Relaxed surfaces of CrTaN (P4/nmm)

Miller indices refer to the conventional cell with roughly a = 3.0 Å, c = 7.4 Å. A slab's termination, or an adsorbate's site, needn't be the most stable one. Unless it was free, the lattice is the bulk crystal's, which may come from another functional.

A (001) slab (4 Cr, 4 N and 4 Ta atoms), relaxed in r2SCAN:
12
Lattice="3.0017 0 0 0 3.0017 0 0 0 27.7295" pbc="T T F"
N 0.75 0.75 7.45
Ta 2.251 2.251 7.847
Cr 0.75 0.75 9.545
Cr 2.251 2.251 10.813
Ta 0.75 0.75 12.536
N 2.251 2.251 12.884
N 0.75 0.75 14.844
Ta 2.251 2.251 15.193
Cr 0.75 0.75 16.917
Cr 2.251 2.251 18.185
Ta 0.75 0.75 19.883
N 2.251 2.251 20.281
